Relaxed structures from a DFT study of the Σ37 (610)[001] symmetric tilt grain boundary in fcc Ag

They can include metastable forms and reference structures, such as a clean host or a free molecule. Learned potentials proposed many of the starting structures, and made any amorphous part.

One form of the boundary (Ag158), relaxed in r2SCAN:
158
Lattice="8.2101 0 0 -2.0525 12.485 0 0 0 27.1187" pbc="T T T"
Ag 5.13 6.976 0.21
Ag 1.028 6.947 0.296
Ag 3.073 4.882 0.614
Ag 7.188 4.886 0.615
Ag 1.024 2.849 0.948
Ag 5.133 2.829 0.974
Ag 7.188 0.876 1.247
Ag 3.074 0.885 1.253
Ag -1.031 11.412 1.522
Ag 3.083 11.416 1.52
Ag 1.029 9.413 1.803
Ag 5.128 9.419 1.87
Ag -1.043 7.364 2.194
Ag 3.096 7.367 2.196
Ag 1.026 5.261 2.601
Ag 5.13 5.272 2.555
Ag 3.071 3.19 2.975
Ag 7.191 3.19 2.976
Ag 1.026 1.171 3.332
Ag 5.131 1.161 3.343
Ag 1.032 11.705 3.615
Ag 5.125 11.712 3.631
Ag -1.021 9.76 3.882
Ag 3.074 9.778 3.9
Ag 5.13 7.742 4.197
Ag 1.028 7.755 4.153
Ag 3.1 5.661 4.498
Ag 7.162 5.664 4.498
Ag 1.026 3.496 4.928
Ag 5.13 3.513 4.889
Ag 3.091 1.443 5.435
Ag 7.172 1.447 5.438
Ag -1.026 11.999 5.744
Ag 3.08 12.073 5.863
Ag 1.043 10.133 6.01
Ag 5.116 10.128 6.017
Ag -1.024 8.126 6.167
Ag 3.077 8.109 6.168
Ag 1.025 5.992 6.36
Ag 5.13 5.957 6.456
Ag 3.112 3.87 6.742
Ag 7.149 3.872 6.741
Ag 1.031 1.679 7.484
Ag 5.128 1.954 7.638
Ag -1.032 10.418 8.129
Ag 5.138 8.32 8.181
Ag 1.019 8.356 8.181
Ag 3.085 10.363 8.159
Ag 1.087 12.428 8.154
Ag 5.072 12.439 8.156
Ag -0.986 6.265 8.254
Ag 3.036 6.264 8.259
Ag 1.024 4.122 8.579
Ag 3.668 3.786 9.407
Ag 6.589 3.787 9.403
Ag 5.132 6.165 10.041
Ag 1.023 6.309 10.161
Ag -1.044 8.309 10.204
Ag 3.097 8.3 10.214
Ag 1.022 10.338 10.274
Ag 5.136 10.348 10.268
Ag -1.023 12.335 10.29
Ag 3.077 12.327 10.347
Ag 3.064 1.65 10.944
Ag 7.201 1.652 10.938
Ag 1.026 3.71 11.342
Ag 5.132 3.732 11.689
Ag 3.098 5.816 11.887
Ag 7.163 5.816 11.889
Ag 1.027 8.048 12.247
Ag 5.132 7.987 12.195
Ag -1.037 10.016 12.418
Ag 3.09 10.025 12.416
Ag 1.017 11.903 12.665
Ag 5.141 11.916 12.663
Ag 5.129 1.322 13.009
Ag 1.028 1.357 12.972
Ag 3.005 3.388 13.42
Ag 7.259 3.387 13.421
Ag 1.028 5.509 13.769
Ag 5.129 5.538 13.856
Ag -1.031 7.599 14.174
Ag 3.084 7.603 14.173
Ag 5.133 9.636 14.507
Ag 1.025 9.656 14.534
Ag -1.03 11.609 14.806
Ag 3.083 11.6 14.812
Ag 3.074 1.069 15.079
Ag 7.189 1.073 15.081
Ag 1.03 3.066 15.429
Ag 5.128 3.072 15.363
Ag 3.062 5.118 15.756
Ag 7.2 5.121 15.753
Ag 1.027 7.213 16.115
Ag 5.131 7.224 16.16
Ag -1.033 9.295 16.535
Ag 3.087 9.295 16.535
Ag 1.027 11.324 16.903
Ag 5.131 11.314 16.892
Ag 1.032 0.773 17.191
Ag 5.126 0.78 17.174
Ag 7.178 2.725 17.441
Ag 3.083 2.707 17.46
Ag 5.129 4.73 17.713
Ag 1.028 4.743 17.756
Ag -1.004 6.821 18.058
Ag 3.058 6.824 18.057
Ag 1.027 8.972 18.449
Ag 5.132 8.989 18.487
Ag -1.015 11.038 18.997
Ag 3.066 11.042 18.995
Ag 7.184 0.486 19.304
Ag 3.077 0.412 19.422
Ag 1.042 2.357 19.577
Ag 5.115 2.352 19.57
Ag 3.081 4.376 19.728
Ag 7.181 4.359 19.726
Ag 5.132 6.493 19.919
Ag 1.027 6.528 20.015
Ag -0.991 8.613 20.3
Ag 3.046 8.615 20.302
Ag 5.127 10.806 21.043
Ag 1.029 10.531 21.198
Ag 1.086 0.046 21.715
Ag 5.071 0.057 21.713
Ag 3.072 2.122 21.718
Ag 7.19 2.068 21.689
Ag 5.139 4.129 21.74
Ag 1.019 4.165 21.74
Ag 3.122 6.221 21.818
Ag 7.143 6.22 21.813
Ag 5.134 8.363 22.138
Ag -0.432 8.698 22.963
Ag 2.49 8.699 22.966
Ag 1.025 6.32 23.6
Ag 5.135 6.176 23.72
Ag 7.181 0.15 23.85
Ag 1.022 2.137 23.828
Ag 5.135 2.147 23.833
Ag 3.061 4.185 23.773
Ag 7.201 4.176 23.764
Ag 3.08 0.158 23.907
Ag -1.043 10.833 24.497
Ag 3.094 10.835 24.503
Ag 5.132 8.775 24.901
Ag 1.025 8.753 25.248
Ag -1.006 6.669 25.449
Ag 3.059 6.669 25.446
Ag 5.131 4.437 25.806
Ag 1.025 4.498 25.754
Ag 3.068 2.46 25.976
Ag 7.194 2.469 25.977
Ag 1.017 0.569 26.223
Ag 5.14 0.582 26.224
Ag 5.129 11.128 26.531
Ag 1.028 11.163 26.568
Ag -1.101 9.098 26.981
Ag 3.153 9.097 26.979

One form of the boundary (Ag150), relaxed in r2SCAN:
150
Lattice="8.2101 0 0 2.0525 12.485 0 0 0 25.851" pbc="T T T"
Ag 4.121 11.474 0.135
Ag 8.197 11.475 0.137
Ag 2.053 9.41 0.529
Ag 6.159 9.418 0.51
Ag 4.098 7.456 0.855
Ag 8.219 7.459 0.859
Ag 2.05 5.529 1.168
Ag 6.162 5.503 1.157
Ag 4.103 3.514 1.42
Ag 8.215 3.496 1.431
Ag 2.026 1.428 1.702
Ag 6.188 1.434 1.702
Ag 2.056 11.781 2.064
Ag 6.158 11.759 2.094
Ag 4.093 9.71 2.61
Ag 8.224 9.71 2.612
Ag 6.159 7.772 2.955
Ag 2.053 7.848 3.077
Ag 4.09 5.899 3.256
Ag 8.226 5.895 3.266
Ag 2.051 3.857 3.418
Ag 6.162 3.869 3.421
Ag 4.107 1.729 3.594
Ag 8.212 1.701 3.688
Ag 8.232 12.115 3.945
Ag 4.087 12.114 3.952
Ag 6.155 9.944 4.658
Ag 2.059 10.208 4.81
Ag 4.112 4.113 5.415
Ag 8.206 4.075 5.419
Ag 2.047 6.144 5.388
Ag 6.164 6.195 5.357
Ag 4.05 8.213 5.37
Ag 8.267 8.226 5.372
Ag 2.097 2.003 5.495
Ag 6.116 2 5.493
Ag 6.165 12.34 5.841
Ag 3.503 12.004 6.622
Ag 8.832 11.998 6.608
Ag 8.209 1.91 7.276
Ag 4.107 2.064 7.391
Ag 2.035 4.065 7.43
Ag 6.175 4.073 7.419
Ag 4.107 6.125 7.491
Ag 8.207 6.133 7.484
Ag 6.155 8.133 7.518
Ag 2.053 8.139 7.571
Ag 4.129 9.934 8.229
Ag 8.182 9.941 8.222
Ag 6.154 11.989 8.627
Ag 2.05 12.006 8.94
Ag 2.035 1.593 9.137
Ag 6.174 1.594 9.137
Ag 8.209 3.752 9.407
Ag 4.104 3.818 9.455
Ag 2.04 5.806 9.612
Ag 6.168 5.793 9.612
Ag 4.113 7.685 9.893
Ag 8.199 7.699 9.889
Ag 2.052 9.602 10.274
Ag 6.155 9.641 10.253
Ag 4.171 11.685 10.719
Ag 8.14 11.685 10.717
Ag 4.103 1.323 11.056
Ag 8.21 1.347 11.125
Ag 2.052 3.394 11.404
Ag 6.156 3.391 11.405
Ag 4.104 5.414 11.725
Ag 8.209 5.394 11.698
Ag 2.044 7.345 12.02
Ag 6.164 7.348 12.007
Ag 4.107 9.318 12.324
Ag 8.206 9.32 12.327
Ag 2.051 11.386 12.632
Ag 6.156 11.385 12.715
Ag 2.065 1.01 13.063
Ag 6.142 1.011 13.061
Ag 4.104 3.067 13.436
Ag 8.209 3.075 13.454
Ag 2.044 5.026 13.785
Ag 6.164 5.029 13.781
Ag 4.101 6.982 14.082
Ag 8.212 6.956 14.093
Ag 6.16 8.971 14.345
Ag 2.048 8.989 14.356
Ag 4.075 11.051 14.627
Ag 8.237 11.057 14.628
Ag 4.105 0.726 15.02
Ag 8.207 0.704 14.99
Ag 2.039 2.775 15.537
Ag 6.17 2.776 15.536
Ag 4.104 4.713 15.88
Ag 8.21 4.637 16.002
Ag 2.037 6.59 16.192
Ag 6.172 6.586 16.182
Ag 4.101 8.616 16.346
Ag 8.212 8.628 16.344
Ag 6.156 10.756 16.52
Ag 2.051 10.784 16.614
Ag 2.031 0.37 16.87
Ag 6.175 0.371 16.877
Ag 4.108 2.541 17.583
Ag 8.204 2.277 17.735
Ag 1.996 4.259 18.298
Ag 6.213 4.272 18.296
Ag 4.099 6.29 18.283
Ag 8.216 6.341 18.313
Ag 2.057 8.41 18.344
Ag 6.151 8.372 18.34
Ag 4.146 10.485 18.419
Ag 8.165 10.482 18.421
Ag 4.098 0.145 18.766
Ag 1.43 0.487 19.533
Ag 6.76 0.481 19.547
Ag 2.053 10.575 20.201
Ag 4.088 8.412 20.344
Ag 6.155 10.421 20.317
Ag 4.108 4.352 20.444
Ag 2.056 6.352 20.409
Ag 6.155 6.36 20.417
Ag 8.228 8.42 20.355
Ag 8.21 4.346 20.496
Ag 2.081 2.544 21.148
Ag 6.134 2.551 21.155
Ag 4.108 0.496 21.552
Ag 8.212 0.479 21.865
Ag 4.089 10.891 22.062
Ag 8.227 10.892 22.062
Ag 2.053 8.733 22.332
Ag 6.159 8.667 22.381
Ag 4.094 6.692 22.537
Ag 8.223 6.679 22.538
Ag 2.063 4.786 22.814
Ag 6.149 4.8 22.818
Ag 4.107 2.844 23.179
Ag 8.211 2.883 23.199
Ag 2.123 0.8 23.643
Ag 6.091 0.8 23.644
Ag 6.16 11.162 23.982
Ag 2.052 11.138 24.051
Ag 4.107 9.094 24.331
Ag 8.21 9.091 24.33
Ag 2.054 7.091 24.624
Ag 6.159 7.071 24.65
Ag 4.099 5.137 24.933
Ag 8.219 5.14 24.945
Ag 6.155 3.167 25.249
Ag 2.057 3.165 25.253
Ag 4.107 1.1 25.641
Ag 8.212 1.1 25.557

One form of the boundary (Ag78), relaxed in r2SCAN:
78
Lattice="4.1051 0 0 2.0525 12.485 0 0 0 26.845" pbc="T T T"
Ag 5.131 7.484 0.053
Ag 3.079 5.378 0.432
Ag 1.026 3.281 0.841
Ag 3.079 1.26 1.224
Ag 3.079 11.834 1.527
Ag 5.131 9.912 1.765
Ag 3.079 7.863 2.023
Ag 1.026 5.737 2.344
Ag 3.079 3.575 2.782
Ag 1.026 1.555 3.35
Ag 5.131 12.23 3.794
Ag 3.079 10.27 3.889
Ag 5.131 8.222 3.967
Ag 3.079 6.012 4.214
Ag 1.026 3.926 4.638
Ag 1.026 0.075 5.978
Ag 3.079 2.162 5.978
Ag 5.131 6.341 5.978
Ag 3.079 8.351 5.978
Ag 5.131 10.41 5.978
Ag 1.026 3.926 7.317
Ag 3.079 6.012 7.741
Ag 5.131 8.222 7.988
Ag 3.079 10.27 8.066
Ag 5.131 12.23 8.161
Ag 1.026 1.555 8.605
Ag 3.079 3.575 9.173
Ag 1.026 5.737 9.611
Ag 3.079 7.863 9.933
Ag 5.131 9.912 10.19
Ag 3.079 11.834 10.428
Ag 3.079 1.26 10.731
Ag 1.026 3.281 11.114
Ag 3.079 5.378 11.523
Ag 5.131 7.484 11.902
Ag 3.079 9.536 12.251
Ag 5.131 11.512 12.555
Ag 1.026 0.973 12.823
Ag 3.079 2.949 13.127
Ag 1.026 5.001 13.476
Ag 3.079 7.107 13.855
Ag 5.131 9.204 14.263
Ag 3.079 11.225 14.646
Ag 3.079 0.651 14.95
Ag 1.026 2.573 15.187
Ag 3.079 4.622 15.445
Ag 5.131 6.748 15.767
Ag 3.079 8.91 16.204
Ag 5.131 10.93 16.773
Ag 1.026 0.255 17.217
Ag 3.079 2.215 17.311
Ag 1.026 4.263 17.389
Ag 3.079 6.473 17.637
Ag 5.131 8.559 18.061
Ag 1.026 2.075 19.4
Ag 3.079 4.134 19.4
Ag 1.026 6.144 19.4
Ag 3.079 10.323 19.4
Ag 5.131 12.41 19.4
Ag 5.131 8.559 20.739
Ag 3.079 6.473 21.163
Ag 1.026 4.263 21.411
Ag 3.079 2.215 21.489
Ag 1.026 0.255 21.583
Ag 5.131 10.93 22.027
Ag 3.079 8.91 22.596
Ag 5.131 6.748 23.033
Ag 3.079 4.622 23.355
Ag 1.026 2.573 23.613
Ag 3.079 0.651 23.85
Ag 3.079 11.225 24.154
Ag 5.131 9.204 24.537
Ag 3.079 7.107 24.945
Ag 1.026 5.001 25.324
Ag 3.079 2.949 25.674
Ag 1.026 0.973 25.977
Ag 5.131 11.512 26.245
Ag 3.079 9.536 26.549

One form of the boundary (Ag72), relaxed in r2SCAN:
72
Lattice="4.1051 0 0 2.0525 12.485 0 0 0 24.8615" pbc="T T T"
Ag 3.079 10.282 0.214
Ag 5.131 8.238 0.528
Ag 3.079 6.243 0.871
Ag 1.026 4.247 1.214
Ag 3.079 2.203 1.529
Ag 1.026 0.117 1.877
Ag 5.131 10.551 2.254
Ag 3.079 8.615 2.608
Ag 5.131 6.691 2.914
Ag 3.079 4.628 3.193
Ag 1.026 2.498 3.477
Ag 3.079 0.352 3.853
Ag 3.079 10.825 4.378
Ag 5.131 9.036 4.887
Ag 3.079 7.07 5.009
Ag 1.026 4.997 5.11
Ag 3.079 2.75 5.343
Ag 1.026 0.661 5.745
Ag 1.026 3.083 7.087
Ag 3.079 5.121 7.087
Ag 5.131 7.212 7.087
Ag 3.079 9.358 7.087
Ag 5.131 11.414 7.087
Ag 1.026 0.661 8.429
Ag 3.079 2.75 8.831
Ag 1.026 4.997 9.064
Ag 3.079 7.07 9.165
Ag 5.131 9.036 9.286
Ag 3.079 10.825 9.796
Ag 3.079 0.352 10.32
Ag 1.026 2.498 10.697
Ag 3.079 4.628 10.98
Ag 5.131 6.691 11.26
Ag 3.079 8.615 11.566
Ag 5.131 10.551 11.92
Ag 1.026 0.117 12.297
Ag 3.079 2.203 12.644
Ag 1.026 4.247 12.959
Ag 3.079 6.243 13.302
Ag 5.131 8.238 13.645
Ag 3.079 10.282 13.96
Ag 5.131 12.368 14.307
Ag 1.026 1.934 14.684
Ag 3.079 3.87 15.038
Ag 1.026 5.794 15.345
Ag 3.079 7.857 15.624
Ag 5.131 9.987 15.907
Ag 3.079 12.133 16.284
Ag 3.079 1.66 16.808
Ag 1.026 3.449 17.318
Ag 3.079 5.415 17.44
Ag 5.131 7.488 17.54
Ag 3.079 9.735 17.774
Ag 5.131 11.824 18.176
Ag 1.026 1.071 19.517
Ag 3.079 3.127 19.517
Ag 1.026 5.273 19.517
Ag 3.079 7.364 19.517
Ag 5.131 9.402 19.517
Ag 5.131 11.824 20.859
Ag 3.079 9.735 21.261
Ag 5.131 7.488 21.494
Ag 3.079 5.415 21.595
Ag 1.026 3.449 21.717
Ag 3.079 1.66 22.227
Ag 3.079 12.133 22.751
Ag 5.131 9.987 23.128
Ag 3.079 7.857 23.411
Ag 1.026 5.794 23.69
Ag 3.079 3.87 23.997
Ag 1.026 1.934 24.351
Ag 5.131 12.368 24.728

One form of the boundary (Ag72), relaxed in r2SCAN:
72
Lattice="4.1051 0 0 2.0525 12.485 0 0 0 24.9778" pbc="T T T"
Ag 2.053 9.222 0.129
Ag 4.105 7.227 0.44
Ag 2.053 5.258 0.788
Ag 4.105 3.263 1.099
Ag 2.053 1.2 1.403
Ag 2.053 11.584 1.797
Ag 4.105 9.548 2.181
Ag 2.053 7.611 2.521
Ag 4.105 5.633 2.837
Ag 2.053 3.573 3.121
Ag 4.105 1.516 3.361
Ag 4.105 11.884 3.743
Ag 2.053 9.869 4.303
Ag 4.105 8.029 4.716
Ag 2.053 6.02 4.838
Ag 4.105 3.814 5.059
Ag 2.053 1.735 5.427
Ag 2.053 12.283 5.563
Ag 2.053 4.119 6.859
Ag 4.105 6.179 6.859
Ag 2.053 8.352 6.859
Ag 4.105 10.484 6.859
Ag 2.053 12.283 8.154
Ag 2.053 1.735 8.29
Ag 4.105 3.814 8.658
Ag 2.053 6.02 8.879
Ag 4.105 8.029 9.001
Ag 2.053 9.869 9.414
Ag 4.105 11.884 9.974
Ag 4.105 1.516 10.356
Ag 2.053 3.573 10.596
Ag 4.105 5.633 10.88
Ag 2.053 7.611 11.196
Ag 4.105 9.548 11.536
Ag 2.053 11.584 11.92
Ag 2.053 1.2 12.314
Ag 4.105 3.263 12.618
Ag 2.053 5.258 12.929
Ag 4.105 7.227 13.277
Ag 2.053 9.222 13.588
Ag 4.105 11.285 13.892
Ag 4.105 0.901 14.286
Ag 2.053 2.937 14.67
Ag 4.105 4.874 15.01
Ag 2.053 6.852 15.326
Ag 4.105 8.912 15.609
Ag 2.053 10.969 15.85
Ag 2.053 0.601 16.232
Ag 4.105 2.616 16.792
Ag 2.053 4.456 17.205
Ag 4.105 6.465 17.327
Ag 2.053 8.671 17.548
Ag 4.105 10.75 17.916
Ag 4.105 0.202 18.052
Ag 2.053 2.002 19.347
Ag 4.105 4.133 19.347
Ag 2.053 6.306 19.347
Ag 4.105 8.366 19.347
Ag 4.105 0.202 20.643
Ag 4.105 10.75 20.779
Ag 2.053 8.671 21.147
Ag 4.105 6.465 21.368
Ag 2.053 4.456 21.49
Ag 4.105 2.616 21.903
Ag 2.053 0.601 22.462
Ag 2.053 10.969 22.844
Ag 4.105 8.912 23.085
Ag 2.053 6.852 23.369
Ag 4.105 4.874 23.685
Ag 2.053 2.937 24.025
Ag 4.105 0.901 24.409
Ag 4.105 11.285 24.803

One form of the boundary (Ag158), relaxed in r2SCAN:
158
Lattice="8.2101 0 0 -2.0525 12.485 0 0 0 27.1173" pbc="T T T"
Ag 2.057 11.129 0.314
Ag 6.152 11.126 0.313
Ag 4.103 9.092 0.647
Ag 0.002 9.072 0.674
Ag 2.057 7.119 0.946
Ag 6.153 7.128 0.952
Ag 0.004 5.174 1.219
Ag 4.1 5.17 1.221
Ag 6.161 3.171 1.503
Ag 2.049 3.177 1.569
Ag 0.017 1.126 1.895
Ag 4.088 1.122 1.893
Ag -0.001 11.515 2.254
Ag 4.105 11.504 2.3
Ag 2.06 9.433 2.675
Ag 6.15 9.433 2.674
Ag -0.001 7.403 3.043
Ag 4.105 7.413 3.032
Ag 2.047 5.469 3.331
Ag 6.163 5.462 3.314
Ag -0.005 3.535 3.6
Ag 4.11 3.518 3.581
Ag 2.051 1.5 3.896
Ag 6.16 1.513 3.852
Ag 2.03 11.907 4.197
Ag 6.179 11.904 4.196
Ag 4.105 9.739 4.627
Ag -0.001 9.756 4.588
Ag 2.041 7.689 5.137
Ag 6.17 7.685 5.135
Ag 4.105 5.757 5.444
Ag 0.001 5.83 5.562
Ag 2.037 3.886 5.717
Ag 6.174 3.891 5.71
Ag -0.002 1.867 5.867
Ag 4.107 1.884 5.866
Ag 4.104 12.235 6.059
Ag -0.001 12.2 6.155
Ag 2.017 10.115 6.44
Ag 6.191 10.113 6.441
Ag 4.109 7.922 7.183
Ag -0.003 8.197 7.337
Ag 4.099 4.175 7.829
Ag 2.059 2.077 7.88
Ag 6.15 2.113 7.88
Ag 0.006 4.121 7.858
Ag 1.993 6.197 7.855
Ag 6.218 6.185 7.853
Ag 4.146 0.023 7.952
Ag 8.167 0.021 7.958
Ag 4.103 10.365 8.277
Ag -1.463 10.028 9.105
Ag 1.459 10.03 9.103
Ag 0.001 12.407 9.74
Ag 6.154 0.066 9.86
Ag 0.018 2.057 9.912
Ag 4.087 2.067 9.903
Ag 2.057 4.105 9.967
Ag 6.154 4.095 9.973
Ag -0.002 6.084 10.046
Ag 4.108 6.092 9.99
Ag 2.069 7.894 10.636
Ag 6.143 7.892 10.642
Ag 4.105 9.952 11.04
Ag 0.001 9.973 11.387
Ag 2.032 12.058 11.588
Ag 6.177 12.058 11.585
Ag 2.053 1.744 11.894
Ag 6.158 1.805 11.945
Ag 0.011 3.782 12.115
Ag 4.095 3.773 12.117
Ag 2.062 5.673 12.362
Ag 6.149 5.66 12.363
Ag -0.002 7.564 12.707
Ag 4.107 7.599 12.67
Ag 2.128 9.629 13.119
Ag 6.083 9.63 13.118
Ag 4.107 11.751 13.467
Ag -0.002 11.78 13.554
Ag 0.005 1.359 13.871
Ag 4.101 1.356 13.873
Ag 2.055 3.393 14.206
Ag 6.156 3.413 14.233
Ag 0.005 5.357 14.511
Ag 4.101 5.366 14.505
Ag 2.057 7.315 14.779
Ag 6.153 7.311 14.778
Ag -0.003 9.314 15.061
Ag 4.108 9.308 15.128
Ag 2.069 11.363 15.452
Ag 6.141 11.36 15.454
Ag 6.159 0.97 15.813
Ag 2.053 0.981 15.858
Ag 0.008 3.052 16.233
Ag 4.098 3.052 16.233
Ag 2.053 5.072 16.591
Ag 6.158 5.082 16.601
Ag -0.005 7.023 16.873
Ag 4.111 7.016 16.889
Ag 2.047 8.967 17.14
Ag 6.162 8.95 17.158
Ag -0.002 10.972 17.411
Ag 4.106 10.985 17.454
Ag -0.021 0.581 17.755
Ag 4.127 0.578 17.756
Ag 6.158 2.729 18.147
Ag 2.053 2.746 18.186
Ag -0.013 4.8 18.693
Ag 4.117 4.796 18.696
Ag 2.053 6.728 19.002
Ag 6.156 6.655 19.121
Ag -0.017 8.594 19.268
Ag 4.121 8.599 19.275
Ag 2.05 10.601 19.424
Ag 6.16 10.618 19.426
Ag 2.053 0.25 19.617
Ag 6.159 0.285 19.714
Ag -0.033 2.372 19.999
Ag 4.14 2.37 19.998
Ag 2.048 4.563 20.742
Ag 6.16 4.288 20.896
Ag -0.06 6.3 21.411
Ag 4.164 6.288 21.414
Ag 2.058 8.31 21.387
Ag 6.151 8.364 21.416
Ag 0.008 10.372 21.438
Ag 4.098 10.408 21.439
Ag -2.01 12.464 21.516
Ag 2.012 12.463 21.511
Ag 2.054 2.12 21.836
Ag 4.699 2.455 22.661
Ag 7.621 2.457 22.664
Ag 6.156 0.078 23.298
Ag 0.003 12.419 23.419
Ag 2.049 6.393 23.548
Ag 0.004 8.39 23.532
Ag 4.1 8.38 23.526
Ag 2.07 10.418 23.462
Ag 6.14 10.428 23.471
Ag 6.159 6.401 23.605
Ag 0.015 4.593 24.201
Ag 4.088 4.591 24.195
Ag 2.053 2.533 24.599
Ag 6.157 2.512 24.946
Ag -0.02 0.427 25.144
Ag 4.126 0.427 25.147
Ag -0.001 10.68 25.504
Ag 4.104 10.741 25.452
Ag 2.063 8.712 25.675
Ag 6.146 8.703 25.674
Ag 0.009 6.825 25.922
Ag 4.095 6.812 25.921
Ag 2.05 4.886 26.229
Ag 6.159 4.921 26.266
Ag 0.074 2.855 26.677
Ag 4.03 2.856 26.678
Ag 2.051 0.734 27.026
Ag 6.16 0.705 27.113

One form of the boundary (Ag160), relaxed in r2SCAN:
160
Lattice="8.2101 0 0 -2.0525 12.485 0 0 0 27.5963" pbc="T T T"
Ag 2.051 11.685 0.197
Ag 6.157 11.662 0.219
Ag -0.008 9.589 0.599
Ag 4.112 9.579 0.587
Ag 6.158 7.502 0.937
Ag 2.05 7.522 1.036
Ag -0.004 5.512 1.314
Ag 4.108 5.51 1.318
Ag 2.047 3.561 1.606
Ag 6.162 3.582 1.631
Ag -0.002 1.591 1.904
Ag 4.106 1.599 1.896
Ag -0.017 12.044 2.189
Ag 4.119 12.034 2.189
Ag 6.155 9.909 2.516
Ag 2.053 9.991 2.473
Ag -0.112 7.809 2.976
Ag 4.214 7.803 2.974
Ag 2.051 5.793 3.425
Ag 6.159 5.856 3.512
Ag 0.001 3.926 3.778
Ag 4.105 3.926 3.765
Ag 2.045 1.949 3.96
Ag 6.165 1.926 3.951
Ag 2.045 12.351 4.119
Ag 6.159 12.311 4.185
Ag -0.073 10.229 4.421
Ag 4.174 10.215 4.418
Ag 2.05 8.243 4.614
Ag 6.159 8.226 5.213
Ag 0.091 6.305 5.691
Ag 4.015 6.298 5.688
Ag 6.165 4.203 5.852
Ag 6.134 0.012 6.048
Ag 0.006 2.117 6.012
Ag 4.101 2.168 5.996
Ag 2.047 4.24 5.993
Ag 2.069 0.048 6.065
Ag 2.047 10.475 6.255
Ag -0.546 9.819 7.142
Ag 4.646 9.803 7.143
Ag 2.06 7.921 7.229
Ag 6.155 6.446 7.614
Ag 6.157 12.262 7.812
Ag 4.087 0.08 7.954
Ag 6.193 2.012 8.022
Ag 2.031 2.158 8.032
Ag -0.203 4.198 8.071
Ag 4.328 4.174 8.084
Ag 2.066 5.666 8.62
Ag -0.054 7.792 9.001
Ag 4.162 7.786 9.011
Ag 2.046 9.951 9.188
Ag 6.158 9.877 9.457
Ag -0.025 12.003 9.685
Ag 4.12 11.978 9.678
Ag -0.001 1.624 10.002
Ag 4.116 1.73 10.089
Ag 6.184 3.657 10.32
Ag 2.031 3.584 10.43
Ag -0.006 5.548 10.669
Ag 4.12 5.523 10.665
Ag 2.057 7.549 10.931
Ag 6.157 7.51 10.996
Ag 0.048 9.591 11.306
Ag 4.058 9.582 11.312
Ag 2.052 11.652 11.607
Ag 6.155 11.656 11.677
Ag 2.049 1.2 12.035
Ag 6.164 1.214 12.019
Ag -0.016 3.24 12.402
Ag 4.119 3.264 12.45
Ag 6.151 5.259 12.746
Ag 2.063 5.278 12.752
Ag 0.006 7.273 13.018
Ag 4.102 7.253 13.031
Ag 2.053 9.253 13.336
Ag 6.159 9.261 13.325
Ag 0.007 11.257 13.662
Ag 4.099 11.266 13.653
Ag 0 0.823 14.017
Ag 4.107 0.8 13.995
Ag 2.046 2.906 14.385
Ag 6.166 2.896 14.397
Ag 0 4.983 14.735
Ag 4.108 4.963 14.834
Ag 2.05 6.975 15.116
Ag 6.162 6.973 15.112
Ag -0.005 8.903 15.429
Ag 4.111 8.924 15.404
Ag 2.052 10.886 15.695
Ag 6.16 10.894 15.702
Ag 6.175 0.441 15.987
Ag 2.039 0.451 15.987
Ag 4.104 2.494 16.271
Ag 0.003 2.576 16.314
Ag 1.944 4.682 16.773
Ag 6.27 4.676 16.774
Ag 4.106 6.692 17.223
Ag -0.001 6.629 17.31
Ag 2.052 8.559 17.563
Ag 6.156 8.559 17.576
Ag -0.007 10.559 17.749
Ag 4.113 10.536 17.758
Ag 4.113 0.134 17.917
Ag -0.002 0.174 17.983
Ag 1.984 2.27 18.217
Ag 6.231 2.256 18.219
Ag 4.108 4.242 18.412
Ag -0.001 4.259 19.011
Ag 2.143 6.187 19.486
Ag 6.067 6.18 19.489
Ag -0.008 8.282 19.65
Ag 4.111 8.245 19.791
Ag 2.057 10.317 19.794
Ag 6.151 10.368 19.81
Ag 0.023 12.473 19.847
Ag 4.089 12.437 19.863
Ag 4.11 2.01 20.053
Ag 1.512 2.682 20.941
Ag 6.704 2.666 20.941
Ag 4.097 4.564 21.027
Ag 0.003 6.039 21.412
Ag 0.001 0.223 21.61
Ag 4.126 10.327 21.83
Ag -0.035 10.473 21.82
Ag 2.071 12.405 21.752
Ag 1.829 8.311 21.882
Ag 6.36 8.287 21.869
Ag 4.091 6.819 22.418
Ag 1.996 4.699 22.809
Ag 6.212 4.693 22.799
Ag 4.111 2.534 22.986
Ag 0 2.608 23.255
Ag 2.038 0.507 23.476
Ag 6.183 0.482 23.483
Ag 6.159 10.861 23.8
Ag 2.041 10.755 23.887
Ag -0.026 8.828 24.119
Ag 4.126 8.901 24.228
Ag 6.163 6.937 24.467
Ag 2.038 6.962 24.463
Ag 4.101 4.936 24.729
Ag 0.001 4.975 24.794
Ag 2.099 2.903 25.11
Ag 6.11 2.894 25.105
Ag 4.105 0.833 25.405
Ag 0.002 0.829 25.475
Ag -0.006 11.271 25.817
Ag 4.108 11.285 25.833
Ag 2.038 9.221 26.249
Ag 6.173 9.245 26.2
Ag 0.006 7.226 26.544
Ag 4.095 7.207 26.55
Ag 2.056 5.232 26.829
Ag 6.151 5.212 26.816
Ag -0.001 3.224 27.123
Ag 4.105 3.232 27.135
Ag 2.059 1.219 27.451
Ag 6.151 1.228 27.46
